Relaxed point defects in AlSe (R-3m)

Each is one defect in a periodic cell, named by the atoms that it adds and removes. Nearby atoms may have rearranged, and its site needn't be the most stable one. Unless it was free, the lattice is the bulk crystal's, which may come from another functional.

One Al vacancy (Al23Se24, charge +1), relaxed in r2SCAN+rVV10:
47
Lattice="-5.6373 9.764 0 -7.5163 2.1698 -8.1998 -9.3954 1.0849 8.1998" pbc="T T T"
Al -11.267 8.618 -6.961
Al -9.438 5.549 -6.947
Se -9.211 3.197 -6.453
Se -13.156 9.985 -6.382
Se -11.31 6.517 -5.699
Se -15.011 8.7 -2.568
Se -9.401 5.419 -2.504
Se -5.631 5.389 -2.452
Se -11.256 8.666 -2.452
Se -16.891 11.94 -2.507
Se -7.499 2.171 -2.438
Se -3.75 2.16 -2.368
Se -13.161 5.413 -2.416
Se -7.304 8.757 -1.794
Al -16.873 9.764 -1.382
Al -13.091 3.24 -1.338
Al -9.383 3.267 -1.316
Al -5.653 3.259 -1.263
Al -7.537 6.396 -1.274
Al -11.26 6.492 -1.326
Al -15.013 6.604 -1.319
Al -13.169 9.756 -1.324
Al -9.424 9.752 -1.299
Al -13.115 3.266 1.239
Al -15.012 6.626 1.207
Al -16.898 9.78 1.216
Al -9.391 3.279 1.282
Al -5.671 3.275 1.332
Al -7.528 6.419 1.251
Al -11.293 6.521 1.271
Al -13.173 9.752 1.27
Al -9.454 9.784 1.29
Se -15.245 4.264 1.721
Se -9.385 7.609 2.346
Se -18.799 10.865 2.334
Se -5.656 1.089 2.44
Se -11.302 4.362 2.42
Se -16.915 7.637 2.389
Se -13.15 7.595 2.45
Se -15.046 10.86 2.394
Se -7.536 4.332 2.515
Se -11.228 6.515 5.644
Se -9.391 3.048 6.31
Se -13.335 9.829 6.372
Al -11.272 4.413 6.897
Al -13.107 7.481 6.891
Al -15.02 10.846 8.155

One Al vacancy (Al23Se24, charge -1), relaxed in r2SCAN+rVV10:
47
Lattice="-5.6373 9.764 0 -7.5163 2.1698 -8.1998 -9.3954 1.0849 8.1998" pbc="T T T"
Al -9.47 5.523 -6.968
Al -11.223 8.577 -6.966
Se -9.229 3.178 -6.412
Se -13.141 9.958 -6.428
Se -11.3 6.501 -5.65
Se -16.879 11.94 -2.55
Se -9.417 5.423 -2.53
Se -15.011 8.707 -2.534
Se -11.289 8.657 -2.519
Se -7.495 2.182 -2.386
Se -3.767 2.179 -2.43
Se -13.179 5.415 -2.416
Se -5.624 5.405 -2.414
Se -7.345 8.779 -1.822
Al -16.912 9.772 -1.398
Al -13.057 3.232 -1.29
Al -9.414 3.285 -1.325
Al -7.562 6.423 -1.282
Al -11.282 6.502 -1.33
Al -15.006 6.604 -1.282
Al -13.136 9.738 -1.316
Al -9.494 9.769 -1.275
Al -5.609 3.26 -1.243
Al -13.053 3.253 1.219
Al -7.549 6.423 1.224
Al -14.989 6.604 1.223
Al -16.942 9.764 1.196
Al -9.493 9.787 1.234
Al -9.414 3.296 1.263
Al -5.632 3.256 1.349
Al -11.261 6.527 1.27
Al -13.131 9.736 1.271
Se -15.206 4.244 1.748
Se -15.048 10.848 2.325
Se -16.92 7.618 2.371
Se -9.369 7.61 2.371
Se -18.784 10.85 2.387
Se -5.667 1.085 2.496
Se -7.535 4.321 2.481
Se -11.265 4.375 2.465
Se -13.128 7.595 2.473
Se -11.241 6.527 5.596
Se -9.406 3.071 6.347
Se -13.318 9.848 6.337
Al -11.317 4.45 6.909
Al -13.07 7.509 6.911
Al -9.395 1.091 8.157

One Al vacancy (Al23Se24, charge -3), relaxed in r2SCAN+rVV10:
47
Lattice="-5.6373 9.764 0 -7.5163 2.1698 -8.1998 -9.3954 1.0849 8.1998" pbc="T T T"
Al -9.389 5.293 -6.914
Al -11.39 8.762 -6.916
Se -11.259 6.527 -5.896
Se -9.432 3.279 -5.707
Se -13.158 9.739 -5.718
Se -7.508 2.179 -2.469
Se -3.737 2.155 -2.425
Se -13.158 5.424 -2.423
Se -9.379 5.428 -2.393
Se -5.642 5.443 -2.43
Se -15.041 8.673 -2.419
Se -11.265 8.681 -2.387
Se -7.507 8.684 -2.421
Se -16.921 11.92 -2.419
Al -13.212 3.227 -1.287
Al -9.393 3.237 -1.316
Al -5.617 3.265 -1.324
Al -15.095 6.467 -1.288
Al -11.282 6.498 -1.285
Al -7.497 6.577 -1.259
Al -9.329 9.745 -1.258
Al -16.923 9.752 -1.288
Al -13.166 9.781 -1.317
Al -9.381 3.246 1.242
Al -5.63 3.266 1.239
Al -13.16 9.787 1.24
Al -13.268 3.317 1.288
Al -15.043 6.386 1.288
Al -11.255 6.533 1.267
Al -7.41 6.577 1.312
Al -16.953 9.747 1.27
Al -9.288 9.834 1.313
Se -11.255 4.338 2.335
Se -13.158 7.625 2.342
Se -5.66 1.1 2.359
Se -7.519 4.325 2.362
Se -16.914 7.582 2.375
Se -9.384 7.609 2.389
Se -15.053 10.842 2.381
Se -18.811 10.865 2.375
Se -14.98 4.376 2.491
Se -9.396 3.269 5.717
Se -13.139 9.759 5.73
Se -11.29 6.502 5.805
Al -11.211 4.299 6.916
Al -13.163 7.665 6.916
Al -14.997 10.875 7.461

One Se vacancy (Al24Se23, charge -2), loosely relaxed in r2SCAN+rVV10:
47
Lattice="-5.6373 9.764 0 -7.5163 2.1698 -8.1998 -9.3954 1.0849 8.1998" pbc="T T T"
Al -7.534 2.19 -6.915
Al -9.414 5.438 -6.863
Al -11.278 8.647 -6.861
Se -13.163 9.783 -5.77
Se -9.403 3.25 -5.744
Se -11.216 6.543 -5.619
Se -3.637 2.098 -2.471
Se -17.042 11.891 -2.455
Se -9.359 5.224 -2.404
Se -5.655 5.21 -2.365
Se -13.166 5.394 -2.442
Se -7.545 8.57 -2.375
Se -11.351 8.748 -2.401
Se -14.953 8.758 -2.366
Al -11.237 6.506 -1.391
Al -9.335 2.871 -1.32
Al -5.658 2.878 -1.257
Al -13.187 3.238 -1.28
Al -7.519 6.357 -1.292
Al -15.008 6.577 -1.343
Al -9.457 9.728 -1.31
Al -16.843 9.769 -1.287
Al -13.158 10.71 -1.338
Al -13.136 10.01 1.143
Al -9.437 3.246 1.24
Al -15.036 6.545 1.208
Al -11.254 6.538 1.17
Al -13.145 3.301 1.28
Al -5.51 3.252 1.298
Al -7.506 6.482 1.266
Al -16.849 9.825 1.281
Al -9.431 9.798 1.276
Se -13.138 7.728 2.196
Se -7.498 4.316 2.377
Se -15.042 4.385 2.407
Se -11.292 4.419 2.421
Se -16.885 7.626 2.402
Se -9.393 7.595 2.375
Se -18.778 10.884 2.396
Se -5.605 1.105 2.517
Se -15.031 10.889 2.513
Se -9.389 3.234 5.811
Se -11.275 6.469 5.868
Se -13.218 9.669 5.875
Al -15.087 10.814 6.927
Al -11.29 4.29 6.96
Al -13.222 7.444 6.975

One Se vacancy (Al24Se23, charge -1, atomic moments summing to 0.3 μB), relaxed in r2SCAN+rVV10:
47
Lattice="-5.6373 9.764 0 -7.5163 2.1698 -8.1998 -9.3954 1.0849 8.1998" pbc="T T T"
Al -7.52 2.18 -6.93
Al -9.395 5.416 -6.899
Al -11.284 8.668 -6.907
Se -9.384 3.244 -5.754
Se -11.264 6.511 -5.751
Se -13.156 9.779 -5.776
Se -3.714 2.124 -2.431
Se -5.668 5.24 -2.376
Se -9.352 5.268 -2.387
Se -13.16 5.429 -2.44
Se -7.525 8.608 -2.397
Se -11.343 8.777 -2.385
Se -16.951 11.916 -2.424
Se -14.939 8.809 -2.347
Al -11.252 6.527 -1.352
Al -5.759 2.947 -1.28
Al -9.262 2.96 -1.292
Al -13.168 3.252 -1.301
Al -7.509 6.412 -1.285
Al -15.005 6.588 -1.318
Al -9.416 9.735 -1.291
Al -16.88 9.775 -1.274
Al -13.159 10.468 -1.317
Al -15.041 6.533 1.237
Al -11.257 6.531 1.205
Al -13.143 9.928 1.216
Al -9.395 3.22 1.274
Al -5.617 3.213 1.29
Al -13.162 3.275 1.262
Al -7.51 6.494 1.276
Al -16.891 9.797 1.295
Al -9.403 9.772 1.29
Se -13.144 7.679 2.273
Se -7.51 4.329 2.415
Se -15.037 4.366 2.408
Se -11.281 4.374 2.379
Se -16.905 7.605 2.414
Se -9.395 7.584 2.405
Se -18.802 10.872 2.408
Se -5.607 1.082 2.505
Se -15.045 10.86 2.506
Se -9.38 3.265 5.786
Se -11.264 6.488 5.816
Se -13.183 9.699 5.807
Al -11.284 4.313 6.93
Al -13.196 7.492 6.928
Al -15.046 10.836 6.903

One Se vacancy (Al24Se23, charge -3, atomic moments summing to 0.3 μB), loosely relaxed in r2SCAN+rVV10:
47
Lattice="-5.6373 9.764 0 -7.5163 2.1698 -8.1998 -9.3954 1.0849 8.1998" pbc="T T T"
Al -7.559 2.21 -6.915
Al -9.518 5.415 -6.915
Al -11.288 8.643 -6.848
Se -13.175 9.794 -5.783
Se -9.434 3.255 -5.749
Se -11.26 6.557 -5.602
Se -3.629 2.068 -2.538
Se -11.237 8.589 -2.475
Se -9.303 5.186 -2.419
Se -5.612 5.214 -2.367
Se -13.146 5.382 -2.414
Se -16.999 11.891 -2.403
Se -7.505 8.553 -2.345
Se -14.924 8.752 -2.33
Al -11.165 6.448 -1.395
Al -15.032 6.556 -1.355
Al -13.142 10.833 -1.366
Al -5.63 2.871 -1.258
Al -7.486 6.332 -1.278
Al -16.82 9.749 -1.267
Al -9.477 9.711 -1.344
Al -9.305 2.936 -1.228
Al -13.147 3.243 -1.243
Al -13.154 10.086 1.087
Al -15.086 6.547 1.188
Al -11.262 6.519 1.164
Al -9.472 9.879 1.228
Al -5.514 3.207 1.268
Al -13.143 3.331 1.317
Al -9.467 3.301 1.301
Al -7.529 6.475 1.279
Al -16.872 9.82 1.293
Se -13.166 7.759 2.103
Se -9.416 7.634 2.331
Se -7.499 4.338 2.421
Se -15.074 4.398 2.416
Se -16.945 7.61 2.377
Se -18.793 10.896 2.403
Se -5.647 1.094 2.539
Se -11.333 4.457 2.513
Se -15.057 10.897 2.513
Se -9.376 3.196 5.762
Se -11.251 6.467 5.878
Se -13.171 9.661 5.916
Al -11.29 4.252 6.928
Al -15.057 10.808 6.93
Al -13.194 7.423 6.994

One interstitial Al atom (Al25Se24, charge +3), relaxed in r2SCAN+rVV10:
49
Lattice="-5.6373 9.764 0 -7.5163 2.1698 -8.1998 -9.3954 1.0849 8.1998" pbc="T T T"
Al -7.559 2.154 -6.95
Al -9.396 5.374 -7.022
Al -11.313 8.699 -7.017
Se -9.372 3.289 -5.764
Se -11.187 6.557 -5.778
Se -13.115 9.776 -5.776
Al -9.39 7.59 -4.103
Se -15.01 8.655 -2.509
Se -16.919 11.943 -2.511
Se -3.777 2.131 -2.444
Se -7.49 2.176 -2.395
Se -5.669 5.405 -2.431
Se -9.401 5.536 -2.42
Se -11.177 8.613 -2.415
Se -7.598 8.625 -2.427
Se -13.14 5.419 -2.263
Al -16.933 9.739 -1.442
Al -13.128 3.179 -1.259
Al -9.424 3.207 -1.345
Al -5.591 3.264 -1.257
Al -15.078 6.551 -1.268
Al -13.2 9.755 -1.332
Al -7.47 6.481 -1.189
Al -9.391 9.81 -1.186
Al -11.283 6.5 -1.125
Al -16.901 9.769 1.117
Al -5.694 3.209 1.337
Al -13.119 3.295 1.337
Al -9.415 3.324 1.251
Al -14.981 6.511 1.323
Al -13.103 9.717 1.259
Al -11.246 6.526 1.433
Al -7.516 6.515 1.37
Al -9.397 9.766 1.38
Se -15.043 10.849 2.254
Se -15.054 4.326 2.385
Se -17.004 7.656 2.406
Se -18.78 10.731 2.417
Se -5.659 1.076 2.478
Se -11.262 4.323 2.504
Se -7.53 4.325 2.451
Se -13.17 7.612 2.498
Se -9.362 7.614 2.527
Se -9.366 3.256 5.713
Se -11.303 6.483 5.668
Se -13.134 9.773 5.741
Al -11.267 4.329 6.812
Al -13.149 7.584 6.823
Al -14.971 10.889 6.856

One interstitial Al atom (Al25Se24, charge -1), relaxed in r2SCAN+rVV10:
49
Lattice="-5.6373 9.764 0 -7.5163 2.1698 -8.1998 -9.3954 1.0849 8.1998" pbc="T T T"
Al -7.494 2.188 -6.972
Al -9.425 5.678 -7.006
Al -11.103 8.572 -7.005
Se -9.363 3.356 -5.941
Se -13.073 9.786 -5.876
Se -11.323 6.501 -5.728
Se -7.546 2.132 -2.514
Se -3.903 2.059 -2.476
Se -5.816 5.327 -2.495
Se -13.24 5.349 -2.363
Se -9.495 5.329 -2.363
Se -15.088 8.616 -2.438
Se -11.366 8.612 -2.423
Se -7.576 8.624 -2.403
Se -16.99 11.86 -2.389
Al -13.211 3.164 -1.256
Al -5.734 3.194 -1.297
Al -7.622 6.438 -1.279
Al -15.11 6.498 -1.268
Al -11.344 6.468 -1.279
Al -9.5 9.679 -1.297
Al -13.268 9.797 -1.252
Al -9.402 3.077 -1.229
Al -15.996 10.236 -0.819
Al -18.395 8.941 -0.322
Al -13.153 3.247 1.301
Al -9.323 3.21 1.329
Al -5.641 3.263 1.29
Al -15.04 6.537 1.292
Al -11.249 6.534 1.269
Al -7.476 6.527 1.276
Al -13.158 9.844 1.306
Al -9.392 9.796 1.255
Al -16.722 9.863 1.605
Se -11.255 4.344 2.381
Se -15.026 4.362 2.4
Se -13.143 7.617 2.391
Se -9.365 7.628 2.408
Se -5.587 1.118 2.452
Se -7.471 4.386 2.459
Se -16.868 7.599 2.505
Se -18.761 10.896 2.506
Se -14.857 10.949 2.735
Se -11.527 6.394 5.567
Se -13.21 9.728 5.732
Se -9.457 3.239 5.755
Al -11.429 4.251 6.777
Al -13.363 7.527 6.794
Al -15.07 10.825 6.879

One interstitial Al atom (Al25Se24, charge -3), relaxed in r2SCAN+rVV10:
49
Lattice="-5.6373 9.764 0 -7.5163 2.1698 -8.1998 -9.3954 1.0849 8.1998" pbc="T T T"
Al -10.702 7.144 -7.748
Al -11.236 9.734 -7.248
Al -7.302 2.048 -6.885
Al -9.231 5.073 -6.8
Se -9.264 2.967 -5.586
Se -11.156 6.16 -5.557
Se -13.109 9.609 -5.645
Se -5.673 5.458 -2.521
Se -3.695 2.162 -2.435
Se -13.14 5.5 -2.396
Se -14.998 8.766 -2.362
Se -16.899 12.017 -2.355
Se -7.388 2.254 -2.262
Se -9.353 5.458 -2.32
Se -11.211 8.725 -2.325
Se -7.459 8.704 -2.31
Al -13.205 3.293 -1.27
Al -15.042 6.575 -1.278
Al -16.966 9.804 -1.313
Al -9.298 3.25 -1.215
Al -11.259 6.545 -1.241
Al -7.432 6.513 -1.223
Al -9.321 9.837 -1.191
Al -13.103 9.867 -1.224
Al -5.053 3.616 -1.007
Al -17.779 9.325 1.035
Al -9.375 3.148 1.327
Al -13.276 3.218 1.287
Al -7.386 6.418 1.336
Al -15.044 6.523 1.286
Al -11.26 6.461 1.296
Al -13.199 9.768 1.317
Al -5.556 3.132 1.441
Al -9.284 9.726 1.369
Se -15.086 10.772 2.338
Se -11.269 4.308 2.369
Se -9.337 7.497 2.377
Se -13.136 7.57 2.401
Se -5.603 0.925 2.475
Se -7.477 4.26 2.465
Se -15 4.433 2.514
Se -16.891 7.534 2.463
Se -18.758 10.939 2.592
Se -11.262 6.571 5.607
Se -13.167 9.948 5.62
Se -9.385 3.381 5.761
Al -13.178 7.7 6.677
Al -9.339 1.233 6.974
Al -11.346 4.415 7.016

One interstitial Al atom (Al25Se24, charge -2, atomic moments summing to 0.3 μB), loosely relaxed in r2SCAN+rVV10:
49
Lattice="-5.6373 9.764 0 -7.5163 2.1698 -8.1998 -9.3954 1.0849 8.1998" pbc="T T T"
Al -9.408 5.701 -7.031
Al -11.075 8.574 -7.018
Al -7.504 2.178 -6.942
Se -9.35 3.359 -5.897
Se -13.059 9.786 -5.832
Se -11.303 6.508 -5.72
Se -7.539 2.139 -2.522
Se -3.928 2.052 -2.535
Se -5.84 5.33 -2.549
Se -15.057 8.618 -2.505
Se -16.967 11.866 -2.451
Se -11.356 8.596 -2.404
Se -7.568 8.636 -2.387
Se -13.27 5.323 -2.276
Se -9.493 5.334 -2.335
Al -5.717 3.214 -1.332
Al -7.595 6.438 -1.281
Al -11.355 6.454 -1.262
Al -15.16 6.552 -1.253
Al -9.497 9.712 -1.305
Al -13.278 9.8 -1.273
Al -13.182 3.078 -1.233
Al -9.406 3.052 -1.239
Al -15.995 10.226 -0.843
Al -18.358 8.973 -0.371
Al -9.365 9.831 1.249
Al -13.131 3.193 1.318
Al -9.321 3.198 1.313
Al -5.601 3.293 1.255
Al -11.253 6.537 1.275
Al -7.434 6.532 1.274
Al -15.068 6.582 1.301
Al -13.163 9.852 1.279
Al -16.795 9.845 1.579
Se -5.585 1.142 2.422
Se -11.238 4.339 2.38
Se -15.01 4.371 2.36
Se -7.456 4.38 2.439
Se -13.142 7.639 2.389
Se -9.353 7.637 2.377
Se -16.873 7.598 2.57
Se -18.783 10.893 2.599
Se -14.886 10.93 2.698
Se -11.588 6.357 5.564
Se -9.481 3.242 5.792
Se -13.214 9.71 5.764
Al -11.476 4.242 6.826
Al -13.388 7.5 6.838
Al -15.064 10.825 6.908

One interstitial Se atom (Al24Se25, charge +2), relaxed in r2SCAN+rVV10:
49
Lattice="-5.6373 9.764 0 -7.5163 2.1698 -8.1998 -9.3954 1.0849 8.1998" pbc="T T T"
Al -7.412 2.166 -6.925
Al -11.186 8.466 -6.157
Al -9.506 5.6 -6.137
Se -9.394 3.273 -5.932
Se -13.143 9.741 -5.794
Se -11.513 6.334 -5.109
Se -5.676 5.347 -2.554
Se -3.814 2.188 -2.483
Se -14.949 8.688 -2.462
Se -16.86 12.004 -2.508
Se -7.459 2.191 -2.382
Se -9.353 5.442 -2.424
Se -11.25 8.689 -2.447
Se -7.478 8.692 -2.446
Se -13.197 5.398 -2.316
Al -16.859 9.812 -1.449
Al -9.356 3.272 -1.298
Al -11.26 6.517 -1.292
Al -7.459 6.519 -1.323
Al -13.108 9.781 -1.282
Al -9.372 9.768 -1.33
Al -13.073 3.216 -1.243
Al -5.601 3.293 -1.192
Al -14.983 6.605 -1.199
Se -19.806 8.35 -0.006
Al -16.953 9.802 1.149
Al -7.476 6.44 1.227
Al -9.471 9.793 1.207
Al -13.143 3.248 1.311
Al -9.396 3.256 1.254
Al -14.987 6.519 1.331
Al -11.251 6.523 1.267
Al -13.151 9.752 1.273
Al -5.661 3.234 1.41
Se -9.313 7.629 2.295
Se -15.054 10.84 2.341
Se -11.261 4.346 2.401
Se -5.655 1.04 2.471
Se -15.011 4.348 2.455
Se -7.56 4.337 2.463
Se -13.122 7.605 2.454
Se -16.837 7.716 2.457
Se -18.682 10.876 2.551
Se -10.969 6.626 5.102
Se -13.114 9.763 5.82
Se -9.411 3.303 6.005
Al -12.975 7.427 6.153
Al -11.357 4.602 6.301
Al -15.048 10.786 6.964

One interstitial Se atom (Al24Se25, charge +4), loosely relaxed in r2SCAN+rVV10:
49
Lattice="-5.6373 9.764 0 -7.5163 2.1698 -8.1998 -9.3954 1.0849 8.1998" pbc="T T T"
Al -9.388 5.366 -7.06
Al -11.342 8.767 -7.101
Al -7.586 2.157 -6.904
Se -11.213 6.596 -5.93
Se -9.376 3.326 -5.728
Se -13.087 9.789 -5.737
Se -9.377 7.601 -4.098
Se -3.772 2.094 -2.48
Se -5.698 5.39 -2.475
Se -15.015 8.663 -2.543
Se -16.902 11.937 -2.474
Se -7.485 2.135 -2.355
Se -13.128 5.465 -2.335
Se -11.211 8.6 -2.296
Se -7.577 8.584 -2.261
Se -9.382 5.367 -2.152
Al -16.932 9.721 -1.472
Al -13.154 3.23 -1.383
Al -9.398 3.114 -1.251
Al -5.568 3.258 -1.303
Al -15.07 6.559 -1.33
Al -13.22 9.725 -1.312
Al -7.442 6.403 -1.103
Al -11.291 6.463 -1.082
Al -9.408 9.822 -1.142
Al -16.889 9.806 1.069
Al -13.148 3.388 1.241
Al -5.703 3.228 1.342
Al -14.96 6.545 1.303
Al -13.11 9.712 1.321
Al -9.388 3.274 1.373
Al -7.488 6.51 1.45
Al -9.389 9.8 1.414
Al -11.247 6.544 1.46
Se -18.797 10.9 2.139
Se -15.062 4.368 2.34
Se -16.969 7.67 2.284
Se -15.056 10.803 2.325
Se -5.665 1.1 2.487
Se -11.28 4.328 2.464
Se -7.516 4.318 2.521
Se -13.162 7.605 2.532
Se -9.359 7.634 2.533
Se -9.361 3.234 5.708
Se -11.307 6.461 5.661
Se -13.148 9.778 5.675
Al -13.179 7.583 6.745
Al -11.276 4.296 6.783
Al -14.961 10.87 6.848

One interstitial Se atom (Al24Se25, charge -2), relaxed in r2SCAN+rVV10:
49
Lattice="-5.6373 9.764 0 -7.5163 2.1698 -8.1998 -9.3954 1.0849 8.1998" pbc="T T T"
Al -7.466 2.197 -6.837
Al -9.413 5.541 -6.807
Al -11.179 8.594 -6.814
Se -9.343 3.314 -5.739
Se -13.073 9.773 -5.748
Se -10.804 6.779 -5.343
Se -3.508 2.127 -2.731
Se -5.559 5.658 -2.715
Se -7.532 2.168 -2.522
Se -13.066 5.467 -2.49
Se -14.974 8.723 -2.37
Se -11.232 8.772 -2.356
Se -9.305 5.42 -2.336
Se -16.836 11.945 -2.336
Se -7.483 8.696 -2.221
Al -5.49 3.333 -2.022
Al -13.078 3.342 -1.263
Al -14.913 6.529 -1.269
Al -11.221 6.556 -1.291
Al -9.378 9.93 -1.257
Al -9.303 3.263 -1.156
Al -7.374 6.441 -1.243
Al -16.844 9.784 -1.203
Al -13.108 9.844 -1.172
Se -4.831 3.692 0.16
Al -6.565 2.72 1.336
Al -13.036 3.38 1.287
Al -7.36 6.403 1.326
Al -14.873 6.555 1.288
Al -11.208 6.564 1.253
Al -16.824 9.798 1.348
Al -9.397 9.961 1.311
Al -9.184 3.172 1.389
Al -13.14 10.003 1.378
Se -9.268 7.676 2.216
Se -18.698 10.976 2.344
Se -14.954 4.388 2.448
Se -11.173 4.434 2.398
Se -16.756 7.602 2.373
Se -13.036 7.654 2.401
Se -15.073 10.836 2.644
Se -5.548 0.962 2.739
Se -7.579 4.473 2.766
Se -9.334 3.284 5.891
Se -11.217 6.538 5.853
Se -13.091 9.798 5.887
Al -11.29 4.362 7.008
Al -13.133 7.567 7.003
Al -14.956 10.887 7.021

One interstitial Se atom (Al24Se25, charge +3, atomic moments summing to 0.6 μB), relaxed in r2SCAN+rVV10:
49
Lattice="-5.6373 9.764 0 -7.5163 2.1698 -8.1998 -9.3954 1.0849 8.1998" pbc="T T T"
Al -11.336 8.802 -7.1
Al -9.39 5.394 -7.048
Al -7.577 2.173 -6.911
Se -11.208 6.631 -5.922
Se -9.377 3.338 -5.734
Se -13.088 9.809 -5.727
Se -9.376 7.607 -4.095
Se -3.769 2.08 -2.47
Se -5.7 5.369 -2.487
Se -13.125 5.477 -2.452
Se -15.011 8.665 -2.547
Se -16.894 11.936 -2.491
Se -7.493 2.12 -2.338
Se -7.582 8.547 -2.27
Se -11.221 8.573 -2.269
Se -9.395 5.289 -2.089
Al -16.904 9.741 -1.452
Al -13.147 3.275 -1.422
Al -15.039 6.547 -1.357
Al -5.575 3.243 -1.296
Al -13.226 9.718 -1.278
Al -9.413 3.066 -1.171
Al -9.403 9.792 -1.151
Al -11.32 6.416 -1.102
Al -7.45 6.365 -1.106
Al -16.858 9.851 1.09
Al -13.133 3.437 1.16
Al -5.702 3.246 1.335
Al -14.956 6.553 1.27
Al -9.394 3.229 1.411
Al -11.274 6.524 1.44
Al -7.469 6.506 1.437
Al -13.141 9.723 1.35
Al -9.38 9.798 1.399
Se -18.785 10.975 2.069
Se -15.054 4.385 2.325
Se -16.961 7.697 2.262
Se -15.057 10.791 2.443
Se -5.653 1.104 2.469
Se -11.288 4.329 2.478
Se -7.514 4.322 2.531
Se -13.166 7.602 2.537
Se -9.368 7.619 2.492
Se -9.375 3.23 5.727
Se -11.297 6.478 5.702
Se -13.149 9.772 5.664
Al -11.286 4.301 6.8
Al -13.2 7.586 6.756
Al -14.959 10.853 6.855

One interstitial Se atom (Al24Se25, charge -1, atomic moments summing to 0.4 μB), relaxed in r2SCAN+rVV10:
49
Lattice="-5.6373 9.764 0 -7.5163 2.1698 -8.1998 -9.3954 1.0849 8.1998" pbc="T T T"
Al -7.481 2.186 -6.835
Al -9.425 5.551 -6.807
Al -11.176 8.591 -6.808
Se -9.356 3.321 -5.74
Se -13.076 9.762 -5.736
Se -10.849 6.757 -5.348
Se -3.488 2.138 -2.734
Se -5.542 5.667 -2.714
Se -7.528 2.167 -2.521
Se -13.069 5.471 -2.48
Se -9.293 5.425 -2.351
Se -11.22 8.773 -2.376
Se -14.95 8.723 -2.329
Se -16.823 11.974 -2.306
Se -7.465 8.705 -2.248
Al -5.48 3.338 -2.067
Al -13.089 3.35 -1.253
Al -14.917 6.517 -1.254
Al -7.366 6.458 -1.262
Al -11.209 6.56 -1.311
Al -9.361 9.927 -1.28
Al -9.274 3.287 -1.173
Al -16.839 9.794 -1.196
Al -13.069 9.847 -1.19
Se -4.858 3.671 0.134
Al -11.197 6.566 1.232
Al -13.09 3.356 1.294
Al -7.354 6.431 1.307
Al -14.914 6.52 1.298
Al -16.847 9.789 1.349
Al -9.377 9.954 1.288
Al -9.288 3.253 1.407
Al -13.116 9.854 1.395
Al -6.47 2.78 1.475
Se -9.275 7.674 2.232
Se -11.211 4.43 2.397
Se -16.767 7.603 2.394
Se -13.049 7.611 2.412
Se -18.7 10.969 2.379
Se -14.983 4.372 2.478
Se -15.025 10.857 2.573
Se -5.585 0.934 2.73
Se -7.613 4.459 2.756
Se -11.197 6.554 5.844
Se -9.328 3.291 5.882
Se -13.086 9.806 5.877
Al -11.266 4.376 7
Al -13.113 7.587 6.998
Al -14.951 10.893 7.017

Al in place of one Se atom (Al25Se23, charge +1), loosely relaxed in r2SCAN+rVV10:
48
Lattice="-5.6373 9.764 0 -7.5163 2.1698 -8.1998 -9.3954 1.0849 8.1998" pbc="T T T"
Al -7.523 2.172 -6.952
Al -9.352 5.404 -6.846
Al -11.268 8.742 -6.836
Se -11.339 6.481 -5.911
Se -9.319 3.227 -5.637
Se -13.141 9.864 -5.626
Al -7.403 2.268 -3.214
Se -3.588 2.149 -2.482
Se -5.549 5.566 -2.453
Se -15.141 8.603 -2.465
Se -13.112 5.44 -2.441
Se -7.584 8.626 -2.422
Se -17.025 11.869 -2.444
Se -11.393 8.841 -2.292
Se -9.28 5.207 -2.248
Al -5.567 3.281 -1.61
Al -13.167 3.29 -1.266
Al -15.006 6.479 -1.275
Al -11.265 6.51 -1.282
Al -9.38 9.81 -1.256
Al -13.503 9.932 -1.262
Al -9.418 2.835 -1.236
Al -7.443 6.492 -1.234
Al -16.931 9.74 -1.24
Al -5.682 3.226 1.05
Al -9.395 3.161 1.334
Al -13.133 3.256 1.305
Al -15.028 6.545 1.298
Al -11.236 6.531 1.273
Al -7.493 6.557 1.347
Al -16.862 9.785 1.342
Al -13.23 9.81 1.319
Al -9.358 9.765 1.328
Se -5.647 1.131 2.321
Se -7.479 4.315 2.316
Se -15.053 4.346 2.417
Se -11.244 4.355 2.4
Se -13.125 7.617 2.398
Se -16.897 7.607 2.474
Se -9.391 7.608 2.474
Se -18.761 10.867 2.467
Se -15.041 10.837 2.596
Se -9.362 3.233 5.78
Se -13.147 9.792 5.785
Se -11.318 6.476 5.947
Al -15.077 10.817 6.87
Al -11.21 4.27 6.988
Al -13.16 7.684 6.998

Al in place of one Se atom (Al25Se23, charge +3), relaxed in r2SCAN+rVV10:
48
Lattice="-5.6373 9.764 0 -7.5163 2.1698 -8.1998 -9.3954 1.0849 8.1998" pbc="T T T"
Al -7.5 2.184 -7.135
Al -9.357 5.464 -6.88
Al -11.232 8.724 -6.87
Se -9.319 3.202 -5.784
Se -11.28 6.525 -5.801
Se -13.173 9.886 -5.762
Al -7.597 2.177 -3.955
Se -3.772 2.155 -2.39
Se -13.151 5.41 -2.41
Se -9.342 5.382 -2.405
Se -5.634 5.389 -2.369
Se -7.549 8.638 -2.446
Se -11.277 8.714 -2.438
Se -16.875 11.915 -2.373
Se -14.999 8.703 -2.322
Al -13.186 3.245 -1.283
Al -15.047 6.446 -1.273
Al -11.274 6.499 -1.293
Al -9.378 9.743 -1.253
Al -9.417 3.26 -1.219
Al -5.517 3.297 -1.167
Al -7.497 6.516 -1.236
Al -13.115 9.688 -1.185
Al -16.907 9.765 -1.191
Al -13.156 3.197 1.309
Al -15.094 6.545 1.316
Al -11.262 6.518 1.266
Al -9.435 9.701 1.34
Al -9.34 3.228 1.385
Al -5.686 3.228 1.413
Al -7.588 6.528 1.353
Al -16.901 9.783 1.371
Al -13.134 9.839 1.413
Se -11.279 4.338 2.373
Se -13.164 7.599 2.371
Se -5.601 1.086 2.536
Se -15.131 4.302 2.451
Se -7.512 4.371 2.509
Se -16.923 7.609 2.512
Se -9.44 7.581 2.524
Se -18.788 10.856 2.519
Se -15.019 10.861 2.527
Se -9.401 3.286 5.696
Se -13.118 9.732 5.69
Se -11.263 6.504 5.865
Al -15.015 10.847 6.72
Al -11.243 4.317 6.938
Al -13.139 7.632 6.941
